Relaxed surfaces of SnSe2 (P-3m1)

Miller indices refer to the conventional cell with roughly a = 3.8 Å, c = 6.2 Å. A slab's termination, or an adsorbate's site, needn't be the most stable one. Unless it was free, the lattice is the bulk crystal's, which may come from another functional.

A (0001) slab (4 Se and 2 Sn atoms), relaxed in RPBE:
6
Lattice="3.8255 0 0 -1.9127 3.313 0 0 0 23.7221" pbc="T T F"
Se 1.913 1.104 6.05
Sn 0 0 7.674
Se 0 2.209 9.297
Se 1.913 1.104 14.425
Sn 0 0 16.048
Se 0 2.209 17.672

A (0001) slab with O added as an adsorbate (1 O, 12 Se and 6 Sn atoms), relaxed in RPBE with the first 9 atoms held:
19
Lattice="0 6.6259 0 -5.7382 3.313 0 0 0 23.7221" pbc="T T F"
Se -1.913 1.104 4.8
Se -3.825 4.417 4.8
Se 0 4.417 4.8
Sn 0 0 6.424
Sn -1.913 3.313 6.424
Sn -3.825 6.626 6.424
Se -3.825 2.209 8.047
Se 0 2.209 8.047
Se -1.913 5.522 8.047
Se -3.918 4.364 13.116
Se -0.114 4.484 13.249
Se -1.912 7.598 13.249
Sn -1.983 3.223 14.761
Sn -3.939 6.611 14.761
Sn -5.648 3.366 14.897
Se -0.046 2.314 16.43
Se -3.758 8.743 16.43
Se -2.457 5.208 16.612
O -0.927 6.09 16.648

A (0001) slab with O added as an adsorbate (1 O, 12 Se and 6 Sn atoms), relaxed in RPBE with the first 9 atoms held:
19
Lattice="0 6.6259 0 -5.7382 3.313 0 0 0 23.7221" pbc="T T F"
Se -1.913 1.104 4.8
Se -3.825 4.417 4.8
Se 0 4.417 4.8
Sn 0 0 6.424
Sn -1.913 3.313 6.424
Sn -3.825 6.626 6.424
Se -3.825 2.209 8.047
Se 0 2.209 8.047
Se -1.913 5.522 8.047
Se -3.884 4.409 13.116
Se -0.036 4.369 13.116
Se -1.923 7.723 13.116
Sn -2.061 3.357 14.735
Sn -0.035 6.473 14.735
Sn -3.747 6.67 14.734
Se -0.035 2.187 16.232
Se -1.948 5.5 16.423
Se -3.86 8.812 16.423
O -0.035 2.187 17.904

A (0001) slab (12 Se and 6 Sn atoms), relaxed in RPBE with the first 9 atoms held:
18
Lattice="0 6.6259 0 -5.7382 3.313 0 0 0 23.7221" pbc="T T F"
Se -1.913 1.104 4.8
Se -3.825 4.417 4.8
Se 0 4.417 4.8
Sn 0 0 6.424
Sn -1.913 3.313 6.424
Sn -3.825 6.626 6.424
Se -3.825 2.209 8.047
Se 0 2.209 8.047
Se -1.913 5.522 8.047
Se -3.944 4.349 13.304
Se -0.115 4.354 13.304
Se -2.025 7.662 13.304
Sn -2.024 3.248 14.923
Sn -3.938 6.563 14.923
Sn -0.112 6.562 14.936
Se -0.113 2.147 16.552
Se -2.028 5.456 16.552
Se -3.935 8.768 16.552

A (0001) slab with O2H added as an adsorbate (1 H, 2 O, 12 Se and 6 Sn atoms), relaxed in RPBE with the first 9 atoms held:
21
Lattice="0 6.6259 0 -5.7382 3.313 0 0 0 23.7221" pbc="T T F"
Se -1.913 1.104 4.8
Se -3.825 4.417 4.8
Se 0 4.417 4.8
Sn 0 0 6.424
Sn -1.913 3.313 6.424
Sn -3.825 6.626 6.424
Se -3.825 2.209 8.047
Se 0 2.209 8.047
Se -1.913 5.522 8.047
Se -3.54 4.014 13.143
Se -1.567 7.379 13.145
Se -5.477 7.399 13.167
Sn -3.576 6.303 14.71
Sn -1.639 2.939 14.798
Sn -5.445 9.604 14.82
Se -5.469 5.169 16.43
Se -3.537 8.484 16.419
Se -1.681 5.172 16.476
O -0.293 4.888 18.153
H -0.589 3.239 19.009
O -0.838 4.167 19.223

A (0001) slab with O2H added as an adsorbate (1 H, 2 O, 12 Se and 6 Sn atoms, net moment 1 μB), relaxed in RPBE with the first 9 atoms held:
21
Lattice="0 6.6259 0 -5.7382 3.313 0 0 0 23.7221" pbc="T T F"
Se -1.913 1.104 4.8
Se -3.825 4.417 4.8
Se 0 4.417 4.8
Sn 0 0 6.424
Sn -1.913 3.313 6.424
Sn -3.825 6.626 6.424
Se -3.825 2.209 8.047
Se 0 2.209 8.047
Se -1.913 5.522 8.047
Se -1.735 1.01 13.192
Se -3.652 4.322 13.192
Se -5.561 7.632 13.196
Sn -5.562 3.215 14.818
Sn -1.74 3.218 14.817
Sn -3.644 6.53 14.816
Se -3.647 2.113 16.439
Se -5.562 5.424 16.439
Se -1.737 5.427 16.441
O -5.677 7.711 19.917
H -0.198 2.558 20.049
O -0.523 3.357 20.534
